Relaxed structures: Pm-3m BaSnO3(100) on R-3m NaYS2(0001)

5 cells of BaSnO3(100) on 6 of NaYS2(0001), with [010] along [11-20]; the film is strained by −0.2% and −4.0% in the plane and +1.6% along its normal. The learned potential PET-MAD placed the film on the substrate, for up to three pairs of terminations. DFT then relaxed up to 6 Å on each side of the interface, with the rest of the substrate held and the rest of the film rigid, and the same atoms of each slab alone.

The interface (25 Ba, 18 Na, 75 O, 36 S, 25 Sn and 18 Y atoms), relaxed in r2SCAN+rVV10:
197
Lattice="-1.9793 3.4283 0 -17.8142 -10.285 0 0 0 53.76" pbc="T T F"
Na -15.864 -6.874 7.169
Na -9.926 -3.445 7.169
Na -3.988 -0.017 7.169
S -13.871 -8.008 8.518
S -7.933 -4.58 8.518
S -1.995 -1.152 8.518
S -17.806 -7.993 8.58
S -11.868 -4.564 8.58
S -5.93 -1.136 8.58
Y -13.838 -5.706 10.031
Y -7.899 -2.277 10.031
Y -1.961 1.151 10.031
Y -15.857 -9.155 10.097
Y -9.919 -5.727 10.097
Y -3.981 -2.298 10.097
S -11.899 -6.869 11.574
S -15.814 -6.843 11.572
S -9.876 -3.414 11.572
S -5.961 -3.441 11.574
S -3.938 0.014 11.572
S -0.023 -0.012 11.574
Na -17.814 -8 13.35
Na -13.855 -8 13.35
Na -11.876 -4.571 13.35
Na -7.917 -4.571 13.35
Na -5.938 -1.143 13.35
Na -1.979 -1.143 13.35
S -15.835 -9.142 15.112
S -13.855 -5.714 15.112
S -9.897 -5.714 15.112
S -7.917 -2.286 15.112
S -3.959 -2.286 15.112
S -1.979 1.143 15.112
Y -15.835 -6.857 16.628
Y -11.876 -6.857 16.628
Y -9.897 -3.428 16.628
Y -5.938 -3.428 16.628
Y -3.959 0 16.628
Y 0 0 16.628
S -17.814 -8 18.143
S -13.855 -8 18.143
S -11.876 -4.571 18.143
S -7.917 -4.571 18.143
S -5.938 -1.143 18.143
S -1.979 -1.143 18.143
Na -15.835 -9.142 19.905
Na -13.855 -5.714 19.905
Na -9.897 -5.714 19.905
Na -7.917 -2.286 19.905
Na -3.959 -2.286 19.905
Na -1.979 1.143 19.905
S -5.921 -3.418 21.637
S -3.926 0.019 21.604
S 0 0 21.564
S -15.83 -6.853 21.677
S -9.961 -3.465 21.837
S -11.84 -6.835 21.859
Y -17.894 -8.045 23.113
Y -5.827 -1.078 23.066
Y -13.918 -8.035 23.248
Y -7.848 -4.531 23.199
Y -1.899 -1.096 23.203
Y -11.969 -4.624 23.434
S -7.762 -2.196 24.574
S -1.972 1.147 24.622
S -15.986 -9.229 24.661
S -3.87 -2.234 24.706
S -13.977 -5.784 24.781
S -9.856 -5.69 24.99
Na -16.24 -7.09 26.318
Na -9.358 -3.116 26.387
Na -5.755 -1.036 26.375
Sn -17.163 -9.908 27.649
O -18.013 -8.113 27.612
Sn -10.1 -5.83 27.637
Sn -2.868 -1.655 27.628
O -4.024 -0.037 27.628
O -15.332 -8.851 27.746
O -8.227 -4.749 27.685
O -7.461 -2.021 27.734
Sn -13.546 -7.82 27.821
O -14.664 -6.18 27.847
O -10.942 -4.031 27.796
O -4.734 -2.732 27.759
O -1.114 -0.642 27.789
O -11.826 -6.827 27.871
Sn -6.49 -3.746 27.877
O -2.91 -1.679 29.747
Ba -2.103 1.073 29.742
O -17.152 -9.902 29.755
Ba -16.373 -7.166 29.812
O -10.009 -5.777 29.794
Ba -12.778 -5.091 29.82
Ba -9.298 -3.082 29.847
Ba -5.636 -0.968 29.834
O -13.592 -7.846 29.863
O -6.485 -3.743 29.875
Sn -17.158 -9.905 31.883
O -15.384 -8.881 31.912
O -18.165 -8.201 31.876
Sn -13.594 -7.847 31.919
O -11.807 -6.815 31.921
O -14.583 -6.133 31.935
Sn -10.034 -5.792 31.901
O -8.249 -4.761 31.92
O -11.009 -4.069 31.906
Sn -6.466 -3.732 31.933
O -4.673 -2.697 31.899
O -7.443 -2.01 31.925
Sn -2.891 -1.668 31.883
O -1.123 -0.647 31.886
O -3.89 0.041 31.866
O -17.154 -9.903 33.992
O -13.591 -7.846 33.992
Ba -16.362 -7.16 33.992
O -10.028 -5.789 33.992
Ba -12.799 -5.103 33.992
O -6.465 -3.732 33.992
Ba -9.236 -3.046 33.992
O -2.902 -1.675 33.992
Ba -5.673 -0.989 33.992
Ba -2.111 1.068 33.992
Sn -17.154 -9.903 36.086
O -15.372 -8.874 36.086
O -18.143 -8.188 36.086
Sn -13.591 -7.846 36.086
O -11.809 -6.817 36.086
O -14.58 -6.131 36.086
Sn -10.028 -5.789 36.086
O -8.247 -4.76 36.086
O -11.018 -4.074 36.086
Sn -6.465 -3.732 36.086
O -4.684 -2.703 36.086
O -7.455 -2.017 36.086
Sn -2.902 -1.675 36.086
O -1.121 -0.646 36.086
O -3.892 0.04 36.086
O -17.154 -9.903 38.181
O -13.591 -7.846 38.181
Ba -16.362 -7.16 38.181
O -10.028 -5.789 38.181
Ba -12.799 -5.103 38.181
O -6.465 -3.732 38.181
Ba -9.236 -3.046 38.181
O -2.902 -1.675 38.181
Ba -5.673 -0.989 38.181
Ba -2.111 1.068 38.181
Sn -17.154 -9.903 40.275
O -15.372 -8.874 40.275
O -18.143 -8.188 40.275
Sn -13.591 -7.846 40.275
O -11.809 -6.817 40.275
O -14.58 -6.131 40.275
Sn -10.028 -5.789 40.275
O -8.247 -4.76 40.275
O -11.018 -4.074 40.275
Sn -6.465 -3.732 40.275
O -4.684 -2.703 40.275
O -7.455 -2.017 40.275
Sn -2.902 -1.675 40.275
O -1.121 -0.646 40.275
O -3.892 0.04 40.275
Ba -16.363 -7.163 42.342
Ba -12.8 -5.106 42.342
Ba -9.237 -3.049 42.342
Ba -5.674 -0.992 42.342
Ba -2.111 1.065 42.342
O -17.155 -9.904 42.366
O -13.592 -7.847 42.366
O -10.03 -5.79 42.366
O -6.467 -3.733 42.366
O -2.904 -1.676 42.366
O -18.144 -8.191 44.432
O -14.581 -6.134 44.432
O -11.018 -4.077 44.432
O -7.455 -2.02 44.432
O -3.893 0.037 44.432
O -15.373 -8.876 44.459
O -11.81 -6.819 44.459
Sn -19.134 -6.477 44.467
O -8.247 -4.762 44.459
Sn -15.571 -4.42 44.467
O -4.684 -2.705 44.459
Sn -12.008 -2.363 44.467
O -1.121 -0.648 44.459
Sn -8.445 -0.306 44.467
Sn -4.882 1.751 44.467
Ba -16.36 -7.161 46.438
Ba -12.797 -5.104 46.438
Ba -9.234 -3.047 46.438
Ba -5.671 -0.99 46.438
Ba -2.108 1.067 46.438
O -19.134 -6.478 46.531
O -15.571 -4.421 46.531
O -12.008 -2.364 46.531
O -8.446 -0.307 46.531
O -4.883 1.75 46.531

The strained slab of Pm-3m BaSnO3(100) alone (25 Ba, 75 O and 25 Sn atoms), relaxed in r2SCAN+rVV10:
125
Lattice="-1.9793 3.4283 0 -17.8142 -10.285 0 0 0 32" pbc="T T F"
O -18.133 -8.182 6.561
O -14.57 -6.125 6.562
O -11.007 -4.068 6.562
O -7.444 -2.011 6.561
O -3.882 0.047 6.561
Sn -17.143 -9.896 6.698
O -15.362 -8.867 6.731
Sn -13.58 -7.838 6.698
O -11.799 -6.81 6.73
Sn -10.017 -5.782 6.698
O -8.236 -4.753 6.73
Sn -6.455 -3.725 6.698
O -4.673 -2.696 6.731
Sn -2.892 -1.667 6.698
O -1.111 -0.639 6.731
O -17.143 -9.895 8.74
O -13.58 -7.838 8.74
Ba -16.351 -7.152 8.698
O -10.017 -5.781 8.74
Ba -12.788 -5.095 8.698
O -6.455 -3.724 8.74
Ba -9.225 -3.039 8.698
O -2.892 -1.667 8.74
Ba -5.662 -0.981 8.698
Ba -2.1 1.076 8.698
Sn -17.143 -9.894 10.833
O -15.361 -8.866 10.832
O -18.133 -8.18 10.814
Sn -13.58 -7.838 10.833
O -11.799 -6.809 10.832
O -14.57 -6.123 10.814
Sn -10.017 -5.78 10.833
O -8.236 -4.752 10.832
O -11.007 -4.066 10.814
Sn -6.454 -3.724 10.833
O -4.673 -2.695 10.832
O -7.444 -2.009 10.814
Sn -2.891 -1.667 10.833
O -1.11 -0.638 10.832
O -3.881 0.048 10.814
O -17.143 -9.894 12.915
O -13.58 -7.837 12.915
Ba -16.351 -7.151 12.915
O -10.017 -5.78 12.915
Ba -12.788 -5.094 12.915
O -6.454 -3.723 12.915
Ba -9.225 -3.037 12.915
O -2.891 -1.666 12.915
Ba -5.663 -0.98 12.915
Ba -2.1 1.077 12.915
Sn -17.143 -9.894 15.009
O -15.361 -8.865 15.009
O -18.132 -8.18 15.009
Sn -13.58 -7.837 15.009
O -11.799 -6.808 15.009
O -14.57 -6.122 15.009
Sn -10.017 -5.78 15.009
O -8.236 -4.751 15.009
O -11.007 -4.066 15.009
Sn -6.454 -3.723 15.009
O -4.673 -2.694 15.009
O -7.444 -2.009 15.009
Sn -2.891 -1.666 15.009
O -1.11 -0.637 15.009
O -3.881 0.048 15.009
O -17.143 -9.894 17.104
O -13.58 -7.837 17.104
Ba -16.351 -7.151 17.104
O -10.017 -5.78 17.104
Ba -12.788 -5.094 17.104
O -6.454 -3.723 17.104
Ba -9.225 -3.037 17.104
O -2.891 -1.666 17.104
Ba -5.663 -0.98 17.104
Ba -2.1 1.077 17.104
Sn -17.143 -9.894 19.198
O -15.361 -8.865 19.198
O -18.132 -8.18 19.198
Sn -13.58 -7.837 19.198
O -11.799 -6.808 19.198
O -14.57 -6.122 19.198
Sn -10.017 -5.78 19.198
O -8.236 -4.751 19.198
O -11.007 -4.066 19.198
Sn -6.454 -3.723 19.198
O -4.673 -2.694 19.198
O -7.444 -2.009 19.198
Sn -2.891 -1.666 19.198
O -1.11 -0.637 19.198
O -3.881 0.048 19.198
O -17.145 -9.895 21.289
O -13.582 -7.838 21.289
Ba -16.352 -7.154 21.265
O -10.019 -5.781 21.289
Ba -12.789 -5.097 21.265
O -6.456 -3.724 21.289
Ba -9.226 -3.04 21.265
O -2.893 -1.667 21.289
Ba -5.664 -0.983 21.265
Ba -2.101 1.074 21.265
Sn -17.144 -9.896 23.39
O -15.362 -8.867 23.382
O -18.133 -8.182 23.355
Sn -13.581 -7.839 23.39
O -11.799 -6.81 23.382
O -14.57 -6.125 23.355
Sn -10.018 -5.782 23.39
O -8.236 -4.753 23.382
O -11.008 -4.068 23.355
Sn -6.455 -3.725 23.39
O -4.673 -2.696 23.382
O -7.445 -2.011 23.355
Sn -2.892 -1.668 23.39
O -1.111 -0.639 23.382
O -3.882 0.046 23.355
Ba -16.349 -7.152 25.361
Ba -12.786 -5.095 25.361
Ba -9.223 -3.038 25.361
Ba -5.66 -0.981 25.361
Ba -2.097 1.076 25.361
O -17.144 -9.897 25.454
O -13.581 -7.84 25.454
O -10.018 -5.783 25.454
O -6.455 -3.726 25.454
O -2.893 -1.669 25.454

The interface (25 Ba, 18 Na, 75 O, 36 S, 25 Sn and 18 Y atoms), relaxed in r2SCAN+rVV10:
197
Lattice="-1.9793 3.4283 0 -17.8142 -10.285 0 0 0 53.76" pbc="T T F"
Na -15.864 -6.874 6.946
Na -9.926 -3.445 6.946
Na -3.988 -0.017 6.946
S -13.871 -8.008 8.295
S -7.933 -4.58 8.295
S -1.995 -1.152 8.295
S -17.806 -7.993 8.356
S -11.868 -4.564 8.356
S -5.93 -1.136 8.356
Y -13.838 -5.706 9.807
Y -7.899 -2.277 9.807
Y -1.961 1.151 9.807
Y -15.857 -9.155 9.874
Y -9.919 -5.727 9.874
Y -3.981 -2.298 9.874
S -15.814 -6.843 11.349
S -9.876 -3.414 11.349
S -3.938 0.014 11.349
S -11.899 -6.869 11.351
S -5.961 -3.441 11.351
S -0.023 -0.012 11.351
Na -17.814 -8 13.126
Na -13.855 -8 13.126
Na -11.876 -4.571 13.126
Na -7.917 -4.571 13.126
Na -5.938 -1.143 13.126
Na -1.979 -1.143 13.126
S -15.835 -9.142 14.889
S -13.855 -5.714 14.889
S -9.897 -5.714 14.889
S -7.917 -2.286 14.889
S -3.959 -2.286 14.889
S -1.979 1.143 14.889
Y -15.835 -6.857 16.404
Y -11.876 -6.857 16.404
Y -9.897 -3.428 16.404
Y -5.938 -3.428 16.404
Y -3.959 0 16.404
Y 0 0 16.404
S -17.814 -8 17.919
S -13.855 -8 17.919
S -11.876 -4.571 17.919
S -7.917 -4.571 17.919
S -5.938 -1.143 17.919
S -1.979 -1.143 17.919
Na -15.835 -9.142 19.682
Na -13.855 -5.714 19.682
Na -9.897 -5.714 19.682
Na -7.917 -2.286 19.682
Na -3.959 -2.286 19.682
Na -1.979 1.143 19.682
S -1.994 3.416 21.307
S -15.81 -6.846 21.367
S -13.849 -3.428 21.464
S -9.922 -3.446 21.513
S -3.989 -0.021 21.484
S -7.878 0.018 21.561
Y -17.813 -8.003 22.772
Y -15.84 -4.578 22.949
Y -3.905 2.313 22.916
Y -11.963 -4.626 23.026
Y -9.883 -1.139 22.989
Y -5.922 -1.139 23.116
S -17.89 -5.763 24.318
S -1.853 1.212 24.35
S -13.964 -5.78 24.498
S -11.931 -2.323 24.521
S -7.919 -2.291 24.55
S -5.825 1.202 24.598
Na -16.254 -7.106 25.825
Na -9.915 -3.446 25.809
Na -3.608 0.192 25.884
O -16.922 -7.501 27.871
Ba -19.768 -6.858 27.852
O -9.873 -3.432 27.921
Ba -8.981 -0.631 27.938
O -2.831 0.634 27.896
O -13.427 -5.484 28.025
Ba -12.709 -2.782 27.99
O -6.281 -1.358 28.015
Ba -16.067 -4.721 28.081
Ba -5.629 1.305 28.133
O -18.772 -8.57 29.862
Sn -16.99 -7.541 29.945
O -15.209 -6.513 30.033
O -17.981 -5.827 29.973
O -11.638 -4.451 30.021
Sn -9.862 -3.425 29.975
O -8.091 -2.403 29.993
O -10.857 -1.715 30.009
Sn -2.74 0.687 29.964
O -3.724 2.404 29.995
Sn -13.412 -5.475 30.062
O -14.425 -3.774 30.084
Sn -6.322 -1.382 30.06
O -4.525 -0.344 30.075
O -7.302 0.338 30.08
O -17.017 -7.556 32.076
Ba -19.759 -6.854 32.083
O -13.428 -5.484 32.124
Ba -16.219 -4.81 32.119
O -9.861 -3.425 32.099
Ba -12.615 -2.729 32.12
O -6.314 -1.377 32.124
Ba -9.095 -0.697 32.117
O -2.708 0.705 32.084
Ba -5.496 1.381 32.128
O -18.773 -8.57 34.19
Sn -16.991 -7.542 34.19
O -15.21 -6.513 34.19
O -17.981 -5.827 34.19
Sn -13.428 -5.484 34.19
O -11.647 -4.456 34.19
O -14.418 -3.77 34.19
Sn -9.866 -3.428 34.19
O -8.084 -2.399 34.19
O -10.855 -1.713 34.19
Sn -6.303 -1.371 34.19
O -4.521 -0.342 34.19
O -7.292 0.344 34.19
Sn -2.74 0.686 34.19
O -3.73 2.401 34.19
O -16.991 -7.542 36.284
Ba -19.762 -6.856 36.284
O -13.428 -5.484 36.284
Ba -16.2 -4.799 36.284
O -9.866 -3.428 36.284
Ba -12.637 -2.742 36.284
O -6.303 -1.371 36.284
Ba -9.074 -0.685 36.284
O -2.74 0.686 36.284
Ba -5.511 1.372 36.284
O -18.773 -8.57 38.379
Sn -16.991 -7.542 38.379
O -15.21 -6.513 38.379
O -17.981 -5.827 38.379
Sn -13.428 -5.484 38.379
O -11.647 -4.456 38.379
O -14.418 -3.77 38.379
Sn -9.866 -3.428 38.379
O -8.084 -2.399 38.379
O -10.855 -1.713 38.379
Sn -6.303 -1.371 38.379
O -4.521 -0.342 38.379
O -7.292 0.344 38.379
Sn -2.74 0.686 38.379
O -3.73 2.401 38.379
O -16.991 -7.542 40.473
Ba -19.762 -6.856 40.473
O -13.428 -5.484 40.473
Ba -16.2 -4.799 40.473
O -9.866 -3.428 40.473
Ba -12.637 -2.742 40.473
O -6.303 -1.371 40.473
Ba -9.074 -0.685 40.473
O -2.74 0.686 40.473
Ba -5.511 1.372 40.473
O -18.773 -8.57 42.556
Sn -16.991 -7.544 42.558
O -15.21 -6.514 42.556
O -17.979 -5.828 42.565
Sn -13.428 -5.487 42.558
O -11.647 -4.457 42.556
O -14.416 -3.771 42.565
Sn -9.865 -3.43 42.558
O -8.085 -2.4 42.556
O -10.853 -1.714 42.565
Sn -6.303 -1.373 42.558
O -4.522 -0.343 42.556
O -7.29 0.343 42.565
Sn -2.74 0.684 42.558
O -3.728 2.4 42.565
O -16.992 -7.543 44.652
Ba -19.763 -6.859 44.701
O -13.429 -5.486 44.652
Ba -16.2 -4.802 44.701
O -9.866 -3.429 44.652
Ba -12.637 -2.745 44.701
O -6.304 -1.372 44.652
Ba -9.075 -0.688 44.701
O -2.741 0.685 44.652
Ba -5.512 1.369 44.701
O -18.773 -8.575 46.671
Sn -16.992 -7.545 46.703
O -15.21 -6.518 46.671
Sn -13.429 -5.488 46.703
O -11.647 -4.461 46.671
Sn -9.866 -3.431 46.703
O -8.084 -2.404 46.671
Sn -6.303 -1.374 46.703
O -4.521 -0.347 46.671
Sn -2.74 0.683 46.703
O -17.983 -5.831 46.836
O -14.42 -3.774 46.836
O -10.857 -1.717 46.836
O -7.294 0.34 46.836
O -3.731 2.397 46.836

The strained slab of Pm-3m BaSnO3(100) alone (25 Ba, 75 O and 25 Sn atoms), relaxed in r2SCAN+rVV10:
125
Lattice="-1.9793 3.4283 0 -17.8142 -10.285 0 0 0 32" pbc="T T F"
O -16.992 -7.545 6.551
Ba -19.761 -6.858 6.649
O -13.429 -5.488 6.551
Ba -16.198 -4.801 6.649
O -9.866 -3.431 6.551
Ba -12.635 -2.744 6.649
O -6.303 -1.374 6.551
Ba -9.073 -0.687 6.649
O -2.74 0.683 6.551
Ba -5.51 1.369 6.649
O -18.773 -8.573 8.625
Sn -16.991 -7.544 8.611
O -15.21 -6.516 8.624
Sn -13.428 -5.487 8.611
O -11.647 -4.459 8.624
Sn -9.865 -3.43 8.611
O -8.084 -2.402 8.625
Sn -6.303 -1.373 8.611
O -4.521 -0.345 8.624
Sn -2.74 0.684 8.611
O -17.981 -5.83 8.651
O -14.418 -3.773 8.651
O -10.855 -1.716 8.651
O -7.292 0.34 8.651
O -3.73 2.398 8.651
O -16.991 -7.544 10.718
Ba -19.762 -6.858 10.732
O -13.428 -5.487 10.718
Ba -16.199 -4.801 10.733
O -9.866 -3.43 10.718
Ba -12.636 -2.744 10.732
O -6.303 -1.373 10.718
Ba -9.074 -0.687 10.732
O -2.74 0.684 10.718
Ba -5.511 1.37 10.733
O -18.772 -8.572 12.805
Sn -16.991 -7.543 12.805
O -15.209 -6.515 12.805
O -17.981 -5.829 12.805
Sn -13.428 -5.486 12.805
O -11.647 -4.458 12.805
O -14.418 -3.772 12.805
Sn -9.865 -3.429 12.805
O -8.084 -2.401 12.805
O -10.855 -1.715 12.805
Sn -6.302 -1.372 12.805
O -4.521 -0.344 12.805
O -7.292 0.342 12.805
Sn -2.74 0.685 12.805
O -3.729 2.399 12.805
O -16.991 -7.543 14.9
Ba -19.762 -6.858 14.9
O -13.428 -5.486 14.9
Ba -16.199 -4.801 14.9
O -9.865 -3.429 14.9
Ba -12.636 -2.744 14.9
O -6.302 -1.372 14.9
Ba -9.073 -0.687 14.9
O -2.74 0.685 14.9
Ba -5.511 1.37 14.9
O -18.772 -8.572 16.994
Sn -16.991 -7.543 16.994
O -15.209 -6.515 16.994
O -17.981 -5.829 16.994
Sn -13.428 -5.486 16.994
O -11.647 -4.458 16.994
O -14.418 -3.772 16.994
Sn -9.865 -3.429 16.994
O -8.084 -2.401 16.994
O -10.855 -1.715 16.994
Sn -6.302 -1.372 16.994
O -4.521 -0.344 16.994
O -7.292 0.342 16.994
Sn -2.74 0.685 16.994
O -3.729 2.399 16.994
O -16.991 -7.543 19.088
Ba -19.762 -6.858 19.088
O -13.428 -5.486 19.088
Ba -16.199 -4.801 19.088
O -9.865 -3.429 19.088
Ba -12.636 -2.744 19.088
O -6.302 -1.372 19.088
Ba -9.073 -0.687 19.088
O -2.74 0.685 19.088
Ba -5.511 1.37 19.088
O -18.773 -8.572 21.172
Sn -16.991 -7.546 21.173
O -15.21 -6.515 21.172
O -17.979 -5.83 21.181
Sn -13.428 -5.489 21.173
O -11.647 -4.458 21.172
O -14.416 -3.773 21.181
Sn -9.865 -3.432 21.173
O -8.084 -2.401 21.172
O -10.853 -1.716 21.181
Sn -6.302 -1.375 21.173
O -4.521 -0.344 21.172
O -7.29 0.341 21.181
Sn -2.739 0.682 21.173
O -3.727 2.398 21.181
O -16.992 -7.545 23.267
Ba -19.763 -6.861 23.316
O -13.429 -5.488 23.267
Ba -16.2 -4.804 23.316
O -9.866 -3.431 23.267
Ba -12.637 -2.747 23.316
O -6.303 -1.374 23.267
Ba -9.074 -0.69 23.316
O -2.74 0.683 23.267
Ba -5.512 1.367 23.316
O -18.772 -8.577 25.287
Sn -16.991 -7.546 25.318
O -15.21 -6.52 25.287
Sn -13.429 -5.489 25.318
O -11.647 -4.463 25.287
Sn -9.866 -3.432 25.318
O -8.084 -2.406 25.287
Sn -6.303 -1.375 25.318
O -4.521 -0.349 25.287
Sn -2.74 0.682 25.318
O -17.982 -5.833 25.451
O -14.42 -3.776 25.451
O -10.857 -1.719 25.451
O -7.294 0.338 25.451
O -3.731 2.395 25.451
